Relaxed structures: amorphous Ti0.8Nb0.2O2.1 on 4H-SiC

The learned potential PET-MAD made the insulator by melting and quenching. DFT then relaxed each cell, the stacks only partly.

A periodic stack with two interfaces, and hydrogen caps where the channel is cut (C120H24Nb6O75Si120Ti24), relaxed in r2SCAN:
369
Lattice="9.2284 5.328 0 -9.2284 5.328 0 0 0 45.4476" pbc="T T T"
Si -0.012 0.009 0.009
Si -4.605 2.669 0.038
Si -1.51 2.67 0.019
Si -3.054 5.31 0.003
Si 3.101 5.319 0.006
Si 6.161 5.319 0.006
C -3.058 1.775 0.618
C -4.593 4.429 0.639
C -1.519 4.436 0.617
C 1.552 4.426 0.561
C 4.629 4.414 0.615
C -6.134 7.092 0.593
C -0.003 7.078 0.636
C 3.083 7.101 0.623
C -1.538 9.742 0.592
C 1.541 9.758 0.576
C 0.008 1.777 0.664
C -3.061 7.073 0.655
Si -3.071 1.777 2.515
Si 0.002 1.778 2.526
Si -4.609 4.437 2.521
Si -1.533 4.442 2.508
Si 1.539 4.438 2.488
Si 4.617 4.432 2.508
Si -6.149 7.102 2.499
Si -3.072 7.096 2.521
Si -0.003 7.096 2.508
Si 3.076 7.104 2.512
Si -1.54 9.76 2.501
Si 1.538 9.765 2.492
C -1.538 0.888 3.142
C 1.538 0.888 3.142
C -6.152 3.552 3.142
C -3.076 3.552 3.142
C 0 3.552 3.142
C 3.076 3.552 3.142
C 6.152 3.552 3.142
C -4.614 6.216 3.142
C -1.538 6.216 3.142
C 1.538 6.216 3.142
C 4.614 6.216 3.142
C 0 8.88 3.142
Si -1.538 0.888 5.036
Si 1.538 0.888 5.036
Si -6.152 3.552 5.036
Si -3.076 3.552 5.036
Si 0 3.552 5.036
Si 3.076 3.552 5.036
Si 6.152 3.552 5.036
Si -4.614 6.216 5.036
Si -1.538 6.216 5.036
Si 1.538 6.216 5.036
Si 4.614 6.216 5.036
Si 0 8.88 5.036
C -3.076 1.776 5.666
C 0 1.776 5.666
C 3.076 1.776 5.666
C -7.69 4.44 5.666
C -4.614 4.44 5.666
C -1.538 4.44 5.666
C 1.538 4.44 5.666
C 4.614 4.44 5.666
C 7.69 4.44 5.666
C -3.076 7.104 5.666
C 0 7.104 5.666
C 3.076 7.104 5.666
Si -3.076 1.776 7.554
Si 0 1.776 7.554
Si 3.076 1.776 7.554
Si -7.69 4.44 7.554
Si -4.614 4.44 7.554
Si -1.538 4.44 7.554
Si 1.538 4.44 7.554
Si 4.614 4.44 7.554
Si 7.69 4.44 7.554
Si -3.076 7.104 7.554
Si 0 7.104 7.554
Si 3.076 7.104 7.554
C 0 0 8.178
C -4.614 2.664 8.178
C -1.538 2.664 8.178
C 1.538 2.664 8.178
C 4.614 2.664 8.178
C -6.152 5.328 8.178
C -3.076 5.328 8.178
C 0 5.328 8.178
C 3.076 5.328 8.178
C 6.152 5.328 8.178
C -1.538 7.992 8.178
C 1.538 7.992 8.178
Si 0 0 10.071
Si -4.614 2.664 10.071
Si -1.538 2.664 10.071
Si 1.538 2.664 10.071
Si 4.614 2.664 10.071
Si -6.152 5.328 10.071
Si -3.076 5.328 10.071
Si 0 5.328 10.071
Si 3.076 5.328 10.071
Si 6.152 5.328 10.071
Si -1.538 7.992 10.071
Si 1.538 7.992 10.071
C -3.076 1.776 10.702
C 0 1.776 10.702
C 3.076 1.776 10.702
C -7.69 4.44 10.702
C -4.614 4.44 10.702
C -1.538 4.44 10.702
C 1.538 4.44 10.702
C 4.614 4.44 10.702
C 7.69 4.44 10.702
C -3.076 7.104 10.702
C 0 7.104 10.702
C 3.076 7.104 10.702
H -3.076 1.776 11.772
H 0 1.776 11.772
H 3.076 1.776 11.772
H -7.69 4.44 11.772
H -4.614 4.44 11.772
H -1.538 4.44 11.772
H 1.538 4.44 11.772
H 4.614 4.44 11.772
H 7.69 4.44 11.772
H -3.076 7.104 11.772
H 0 7.104 11.772
H 3.076 7.104 11.772
H -3.076 1.776 15.632
H 0 1.776 15.632
H 3.076 1.776 15.632
H -7.69 4.44 15.632
H -4.614 4.44 15.632
H -1.538 4.44 15.632
H 1.538 4.44 15.632
H 4.614 4.44 15.632
H 7.69 4.44 15.632
H -3.076 7.104 15.632
H 0 7.104 15.632
H 3.076 7.104 15.632
C -3.076 1.776 16.702
C 0 1.776 16.702
C 3.076 1.776 16.702
C -7.69 4.44 16.702
C -4.614 4.44 16.702
C -1.538 4.44 16.702
C 1.538 4.44 16.702
C 4.614 4.44 16.702
C 7.69 4.44 16.702
C -3.076 7.104 16.702
C 0 7.104 16.702
C 3.076 7.104 16.702
Si 0 0 17.333
Si -4.614 2.664 17.333
Si -1.538 2.664 17.333
Si 1.538 2.664 17.333
Si 4.614 2.664 17.333
Si -6.152 5.328 17.333
Si -3.076 5.328 17.333
Si 0 5.328 17.333
Si 3.076 5.328 17.333
Si 6.152 5.328 17.333
Si -1.538 7.992 17.333
Si 1.538 7.992 17.333
C 0 0 19.227
C -4.614 2.664 19.227
C -1.538 2.664 19.227
C 1.538 2.664 19.227
C 4.614 2.664 19.227
C -6.152 5.328 19.227
C -3.076 5.328 19.227
C 0 5.328 19.227
C 3.076 5.328 19.227
C 6.152 5.328 19.227
C -1.538 7.992 19.227
C 1.538 7.992 19.227
Si -3.076 1.776 19.85
Si 0 1.776 19.85
Si 3.076 1.776 19.85
Si -7.69 4.44 19.85
Si -4.614 4.44 19.85
Si -1.538 4.44 19.85
Si 1.538 4.44 19.85
Si 4.614 4.44 19.85
Si 7.69 4.44 19.85
Si -3.076 7.104 19.85
Si 0 7.104 19.85
Si 3.076 7.104 19.85
C -3.076 1.776 21.738
C 0 1.776 21.738
C 3.076 1.776 21.738
C -7.69 4.44 21.738
C -4.614 4.44 21.738
C -1.538 4.44 21.738
C 1.538 4.44 21.738
C 4.614 4.44 21.738
C 7.69 4.44 21.738
C -3.076 7.104 21.738
C 0 7.104 21.738
C 3.076 7.104 21.738
Si -1.538 0.888 22.369
Si 1.538 0.888 22.369
Si -6.152 3.552 22.369
Si -3.076 3.552 22.369
Si 0 3.552 22.369
Si 3.076 3.552 22.369
Si 6.152 3.552 22.369
Si -4.614 6.216 22.369
Si -1.538 6.216 22.369
Si 1.538 6.216 22.369
Si 4.614 6.216 22.369
Si 0 8.88 22.369
C -1.538 0.888 24.262
C 1.538 0.888 24.262
C -6.152 3.552 24.262
C -3.076 3.552 24.262
C 0 3.552 24.262
C 3.076 3.552 24.262
C 6.152 3.552 24.262
C -4.614 6.216 24.262
C -1.538 6.216 24.262
C 1.538 6.216 24.262
C 4.614 6.216 24.262
C 0 8.88 24.262
Si 0 1.778 24.921
Si 3.063 1.789 24.931
Si -7.695 4.447 24.897
Si -4.614 4.447 24.881
Si -1.544 4.43 24.884
Si 1.54 4.43 24.901
Si 4.606 4.432 24.911
Si 7.687 4.438 24.876
Si -3.073 7.106 24.901
Si 0.008 7.11 24.862
Si 3.078 7.109 24.883
Si 6.144 7.104 24.88
C 7.665 4.439 26.74
C 0.027 7.122 26.721
C -0.024 1.782 26.848
C -1.554 4.418 26.778
C 1.526 4.436 26.8
C 4.578 4.426 26.846
C -7.709 4.474 26.802
C -4.62 4.476 26.752
C -3.058 7.114 26.805
C 3.081 7.13 26.771
C 6.111 7.103 26.755
C 3.032 1.82 26.863
Si -0.014 5.348 27.295
Si -1.595 2.632 27.41
Si -4.624 2.711 27.388
Si -3.07 5.334 27.39
Si 6.128 5.321 27.359
Si 9.17 5.325 27.413
Si -6.152 5.367 27.402
Si 3.038 5.365 27.404
Si -1.491 8.001 27.383
Si 1.554 8.02 27.366
Si -4.612 7.962 27.471
Si 1.464 2.701 27.593
O -0.055 5.432 28.912
O -4.617 2.902 29.028
O 6.186 5.33 28.993
O -6.045 5.365 29.037
O 2.902 5.534 29.036
O -1.191 7.994 28.987
O 1.65 8.138 29.036
O -1.818 2.489 29.052
O 8.965 5.222 29.056
O -3.002 5.293 29.053
O -4.504 7.744 29.109
O 1.252 2.808 29.241
Ti 0.039 8.88 30.202
Ti -3.145 3.446 30.274
Ti -6.197 3.943 30.287
Ti -0.917 5.804 30.439
Nb 7.332 5.974 30.38
Ti -4.141 6.475 30.389
Nb 2.179 6.206 30.647
O -1.644 4.199 31.008
O -4.53 4.635 31.033
O -2.396 6.834 31.02
O 0.324 7.232 31.043
O 1.475 9.747 31.012
O -0.393 1.433 31.204
O -3.105 1.81 31.178
Nb 0.677 2.979 31.213
O 0.724 4.929 31.232
O -1.553 9.549 31.235
O 3.103 7.656 31.256
O 3.274 5.095 31.67
O 2.216 2.562 31.979
O -4.466 7.443 31.951
Ti -2.615 8.263 32.388
Ti 3.749 3.674 32.698
O 5.518 4.185 33.043
O -0.272 3.375 33.119
O -1.606 7.613 33.696
O 1.361 6.785 33.751
O 0.272 9.671 34.071
O 2.964 4.098 34.234
Ti 0.117 7.939 34.434
Ti 2.6 5.852 34.731
Nb -1.053 3.162 34.769
O 4.093 6.843 34.793
O -2.934 3.287 34.972
O -0.442 1.525 35.249
Ti 0.157 10.45 35.771
Ti -4.354 2.583 36.023
O -0.507 4.331 36.136
O 0.458 8.274 36.197
O 1.938 5.925 36.369
O -7.506 5.521 36.536
O 7.854 4.915 36.742
O -5.749 3.478 36.868
O 5.745 6.83 37.135
Ti 1.49 7.193 37.625
Ti -0.498 4.66 37.986
Ti -6.594 4.848 37.981
Ti 6.847 5.661 38.032
O 0.066 6.369 38.306
O -5.135 5.642 38.679
O 2.875 6.551 38.704
O 0.595 3.524 38.801
O -2.138 4.469 38.755
O 5.659 4.462 38.751
O 1.728 8.786 39.017
O -1.402 1.546 39.061
O -7.946 5.963 39.12
O -2.935 6.855 39.278
O -1.084 9.496 39.332
O -4.564 3.296 39.447
Ti -2.67 8.559 39.721
Ti 0.147 2.003 39.77
Nb -3.638 5.082 39.776
Nb 3.393 7.47 40.229
Ti 0.453 9.761 40.234
O 4.621 6.368 41.189
O 0.246 0.731 41.302
O 1.848 6.696 41.348
O -0.335 3.177 41.489
O -5.971 3.745 41.514
O -3.047 3.952 41.518
O -4.276 6.042 41.509
O -3.055 8.599 41.484
O 0.106 8.6 41.531
O -1.336 6.099 41.738
Ti -1.457 4.401 42.402
Ti 0.467 7.034 42.425
Ti -4.797 4.522 42.578
Ti -3.051 7.251 42.675
Ti 0.058 1.756 42.87
Ti 4.639 6.244 42.986
O -0.059 5.328 43.734
O -0.135 0.214 43.847
O 1.449 2.487 43.784
O -4.576 2.653 43.792
O -1.388 2.747 43.797
O -5.933 5.234 43.822
O -3.044 5.266 43.781
O 3.261 5.431 43.809
O 6.042 5.466 43.804
O -4.364 7.844 43.812
O -1.607 7.786 43.803
O 1.399 7.801 43.826
Si 1.548 2.629 45.429
Si -6.124 5.309 45.438
Si 0.007 5.322 45.379
Si -1.536 7.945 45.435
Si -4.57 7.954 45.438
Si 1.514 7.958 45.433

A periodic stack with two interfaces, and hydrogen caps where the channel is cut (C120H24Nb6O75Si120Ti24), relaxed in r2SCAN:
369
Lattice="9.2284 5.328 0 -9.2284 5.328 0 0 0 46.1726" pbc="T T T"
Si 1.541 2.634 0.018
Si -1.526 2.665 0.037
Si -6.151 5.314 0.036
Si -3.078 5.336 0.031
Si -1.521 7.976 -0.004
Si 0.018 10.639 0.002
Si -4.616 7.957 0.057
C 0.003 1.754 0.63
C -4.61 4.438 0.633
C -1.555 4.435 0.649
C 1.506 4.42 0.603
C 4.614 4.424 0.613
C -3.057 7.107 0.646
C 0.014 7.094 0.614
C 3.068 7.075 0.601
C 6.141 7.098 0.573
C 1.546 9.75 0.639
C -1.538 9.761 0.583
C -6.159 7.085 0.666
Si 0.003 1.77 2.517
Si -4.612 4.439 2.519
Si -1.542 4.441 2.524
Si 1.529 4.436 2.505
Si 4.616 4.438 2.506
Si -6.155 7.099 2.532
Si -3.07 7.106 2.524
Si 0.005 7.102 2.507
Si 3.072 7.097 2.502
Si 6.148 7.102 2.494
Si -1.539 9.765 2.497
Si 1.54 9.764 2.518
C -1.538 0.888 3.142
C 1.538 0.888 3.142
C -6.152 3.552 3.142
C -3.076 3.552 3.142
C 0 3.552 3.142
C 3.076 3.552 3.142
C 6.152 3.552 3.142
C -4.614 6.216 3.142
C -1.538 6.216 3.142
C 1.538 6.216 3.142
C 4.614 6.216 3.142
C 0 8.88 3.142
Si -1.538 0.888 5.036
Si 1.538 0.888 5.036
Si -6.152 3.552 5.036
Si -3.076 3.552 5.036
Si 0 3.552 5.036
Si 3.076 3.552 5.036
Si 6.152 3.552 5.036
Si -4.614 6.216 5.036
Si -1.538 6.216 5.036
Si 1.538 6.216 5.036
Si 4.614 6.216 5.036
Si 0 8.88 5.036
C -3.076 1.776 5.666
C 0 1.776 5.666
C 3.076 1.776 5.666
C -7.69 4.44 5.666
C -4.614 4.44 5.666
C -1.538 4.44 5.666
C 1.538 4.44 5.666
C 4.614 4.44 5.666
C 7.69 4.44 5.666
C -3.076 7.104 5.666
C 0 7.104 5.666
C 3.076 7.104 5.666
Si -3.076 1.776 7.554
Si 0 1.776 7.554
Si 3.076 1.776 7.554
Si -7.69 4.44 7.554
Si -4.614 4.44 7.554
Si -1.538 4.44 7.554
Si 1.538 4.44 7.554
Si 4.614 4.44 7.554
Si 7.69 4.44 7.554
Si -3.076 7.104 7.554
Si 0 7.104 7.554
Si 3.076 7.104 7.554
C 0 0 8.178
C -4.614 2.664 8.178
C -1.538 2.664 8.178
C 1.538 2.664 8.178
C 4.614 2.664 8.178
C -6.152 5.328 8.178
C -3.076 5.328 8.178
C 0 5.328 8.178
C 3.076 5.328 8.178
C 6.152 5.328 8.178
C -1.538 7.992 8.178
C 1.538 7.992 8.178
Si 0 0 10.071
Si -4.614 2.664 10.071
Si -1.538 2.664 10.071
Si 1.538 2.664 10.071
Si 4.614 2.664 10.071
Si -6.152 5.328 10.071
Si -3.076 5.328 10.071
Si 0 5.328 10.071
Si 3.076 5.328 10.071
Si 6.152 5.328 10.071
Si -1.538 7.992 10.071
Si 1.538 7.992 10.071
C -3.076 1.776 10.702
C 0 1.776 10.702
C 3.076 1.776 10.702
C -7.69 4.44 10.702
C -4.614 4.44 10.702
C -1.538 4.44 10.702
C 1.538 4.44 10.702
C 4.614 4.44 10.702
C 7.69 4.44 10.702
C -3.076 7.104 10.702
C 0 7.104 10.702
C 3.076 7.104 10.702
H -3.076 1.776 11.772
H 0 1.776 11.772
H 3.076 1.776 11.772
H -7.69 4.44 11.772
H -4.614 4.44 11.772
H -1.538 4.44 11.772
H 1.538 4.44 11.772
H 4.614 4.44 11.772
H 7.69 4.44 11.772
H -3.076 7.104 11.772
H 0 7.104 11.772
H 3.076 7.104 11.772
H -3.076 1.776 15.632
H 0 1.776 15.632
H 3.076 1.776 15.632
H -7.69 4.44 15.632
H -4.614 4.44 15.632
H -1.538 4.44 15.632
H 1.538 4.44 15.632
H 4.614 4.44 15.632
H 7.69 4.44 15.632
H -3.076 7.104 15.632
H 0 7.104 15.632
H 3.076 7.104 15.632
C -3.076 1.776 16.702
C 0 1.776 16.702
C 3.076 1.776 16.702
C -7.69 4.44 16.702
C -4.614 4.44 16.702
C -1.538 4.44 16.702
C 1.538 4.44 16.702
C 4.614 4.44 16.702
C 7.69 4.44 16.702
C -3.076 7.104 16.702
C 0 7.104 16.702
C 3.076 7.104 16.702
Si 0 0 17.333
Si -4.614 2.664 17.333
Si -1.538 2.664 17.333
Si 1.538 2.664 17.333
Si 4.614 2.664 17.333
Si -6.152 5.328 17.333
Si -3.076 5.328 17.333
Si 0 5.328 17.333
Si 3.076 5.328 17.333
Si 6.152 5.328 17.333
Si -1.538 7.992 17.333
Si 1.538 7.992 17.333
C 0 0 19.227
C -4.614 2.664 19.227
C -1.538 2.664 19.227
C 1.538 2.664 19.227
C 4.614 2.664 19.227
C -6.152 5.328 19.227
C -3.076 5.328 19.227
C 0 5.328 19.227
C 3.076 5.328 19.227
C 6.152 5.328 19.227
C -1.538 7.992 19.227
C 1.538 7.992 19.227
Si -3.076 1.776 19.85
Si 0 1.776 19.85
Si 3.076 1.776 19.85
Si -7.69 4.44 19.85
Si -4.614 4.44 19.85
Si -1.538 4.44 19.85
Si 1.538 4.44 19.85
Si 4.614 4.44 19.85
Si 7.69 4.44 19.85
Si -3.076 7.104 19.85
Si 0 7.104 19.85
Si 3.076 7.104 19.85
C -3.076 1.776 21.738
C 0 1.776 21.738
C 3.076 1.776 21.738
C -7.69 4.44 21.738
C -4.614 4.44 21.738
C -1.538 4.44 21.738
C 1.538 4.44 21.738
C 4.614 4.44 21.738
C 7.69 4.44 21.738
C -3.076 7.104 21.738
C 0 7.104 21.738
C 3.076 7.104 21.738
Si -1.538 0.888 22.369
Si 1.538 0.888 22.369
Si -6.152 3.552 22.369
Si -3.076 3.552 22.369
Si 0 3.552 22.369
Si 3.076 3.552 22.369
Si 6.152 3.552 22.369
Si -4.614 6.216 22.369
Si -1.538 6.216 22.369
Si 1.538 6.216 22.369
Si 4.614 6.216 22.369
Si 0 8.88 22.369
C -1.538 0.888 24.262
C 1.538 0.888 24.262
C -6.152 3.552 24.262
C -3.076 3.552 24.262
C 0 3.552 24.262
C 3.076 3.552 24.262
C 6.152 3.552 24.262
C -4.614 6.216 24.262
C -1.538 6.216 24.262
C 1.538 6.216 24.262
C 4.614 6.216 24.262
C 0 8.88 24.262
Si 0.003 1.775 24.892
Si -7.681 4.439 24.897
Si -4.616 4.443 24.881
Si -1.539 4.444 24.875
Si 1.535 4.441 24.91
Si 4.619 4.44 24.901
Si -6.151 7.103 24.888
Si -3.078 7.109 24.915
Si -0.003 7.106 24.886
Si 3.075 7.111 24.873
Si 6.148 7.103 24.909
Si -1.541 9.763 24.877
C -1.542 4.456 26.745
C 3.069 7.132 26.736
C -1.539 9.764 26.732
C -3.088 1.785 26.84
C 0.002 1.778 26.79
C 3.076 1.787 26.76
C -7.663 4.446 26.797
C -4.612 4.459 26.756
C 1.529 4.455 26.844
C 4.624 4.456 26.8
C -3.084 7.124 26.844
C -0.011 7.116 26.761
Si 1.548 2.649 27.413
Si -4.649 2.703 27.396
Si -1.528 2.685 27.366
Si 4.582 2.686 27.442
Si -3.082 5.329 27.378
Si 6.186 5.312 27.426
Si -6.128 5.356 27.418
Si -0.035 5.36 27.401
Si 3.092 5.374 27.365
Si -1.525 8.015 27.433
Si 1.523 7.989 27.389
Si 0.002 10.633 27.355
O -4.852 2.844 29.039
O -1.48 2.873 29.001
O -3.085 5.187 29.032
O 3.181 5.606 28.982
O 1.481 7.831 29.03
O -0.042 10.459 28.952
O 1.65 2.554 29.056
O 4.399 2.728 29.072
O 6.393 5.206 29.06
O -5.945 5.444 29.062
O -0.262 5.462 29.056
O -1.394 8.074 29.081
Ti 3.005 2.43 30.248
Nb -1.548 4.285 30.253
Ti -4.663 4.798 30.312
Nb 7.828 4.766 30.284
Nb 3.213 7 30.257
Ti 0.039 7.199 30.333
O -0.62 1.028 30.923
O 2.803 4.018 31.089
O -3.104 4.043 31.209
O 1.608 6.712 31.197
O -0.37 8.716 31.227
O -4.593 6.341 31.263
O 4.494 6.332 31.344
O -5.76 3.629 31.379
O -0.964 5.859 31.495
O -0.432 3.407 31.562
O 2.1 1.883 32.022
O 6.76 4.996 31.971
Ti 0.326 1.586 32.33
O 4.726 3.404 32.665
Ti -3.595 7.196 32.763
Ti 2.942 3.77 32.893
Ti -0.407 4.662 32.997
Ti 5.308 5.922 33.047
O -1.948 7.884 33.24
Ti -5.59 3.421 33.258
O -9.137 5.333 33.264
O 1.309 4.867 33.517
O 5.09 7.679 33.533
O 2.182 7.766 33.656
O 3.656 5.352 33.76
Nb -1.4 9.621 33.771
O -0.098 2.656 33.871
O -4.263 6.611 34.224
O -1.568 4.967 34.308
O 6.461 5.359 34.43
O -5.876 4.703 34.478
O 2.725 2.789 34.616
Ti 2.199 6.319 34.669
Ti -5.829 6.335 35.316
Ti 0.997 2.635 35.362
O 0.473 6.447 35.44
O -0.745 9.108 35.47
O 1.564 1.084 35.969
Ti -1.197 5.036 36.145
O 3.146 6.749 36.145
O 0.184 3.865 36.454
Ti -0.168 7.753 36.538
O -4.887 6.368 36.848
O -2.673 4.324 36.916
O -1.435 6.628 37.118
Ti 2.906 7.708 37.693
O 1.151 8.154 37.721
Ti -4.022 5.114 37.845
O -5.307 3.856 37.854
O 3.382 6.766 39.142
O -3.581 5.672 39.56
O -3.679 3.18 40.391
Ti 4.447 7.059 40.576
O 5.494 5.644 40.781
Ti -3.385 4.802 41.125
O 1.752 4.296 42.088
O -1.701 4.481 42.143
O 3.392 7.455 42.054
O 0.195 1.715 42.343
O -3.142 6.577 42.293
O -1.436 9.621 42.328
O -4.831 4.653 42.373
O -0.252 7.177 42.404
O -2.642 1.723 42.52
O 4.656 4.006 42.515
O 1.504 9.72 42.544
Nb 6.169 5.125 42.553
O -6.202 7.016 42.59
Ti -1.26 2.739 42.824
Nb 2.884 3.697 43.218
Ti -0.028 8.752 43.244
Ti 1.442 0.838 43.27
Ti -1.431 6.113 43.31
Ti 3.178 8.701 43.304
Ti -4.561 6.312 43.397
O 1.617 2.535 44.54
O -9.086 5.262 44.53
O -6.127 5.298 44.542
O 6.13 5.272 44.489
O -0.268 5.372 44.528
O -1.392 7.898 44.51
O 1.561 8.094 44.487
O 4.384 8.097 44.542
O -1.378 2.765 44.596
O 2.977 5.108 44.55
O -3.092 5.497 44.557
O -4.678 7.779 44.606
Si 6.141 5.313 46.12
Si 1.547 7.982 46.149
Si -0.038 5.316 46.161
Si 3.058 5.286 46.166
Si 4.587 7.996 46.163
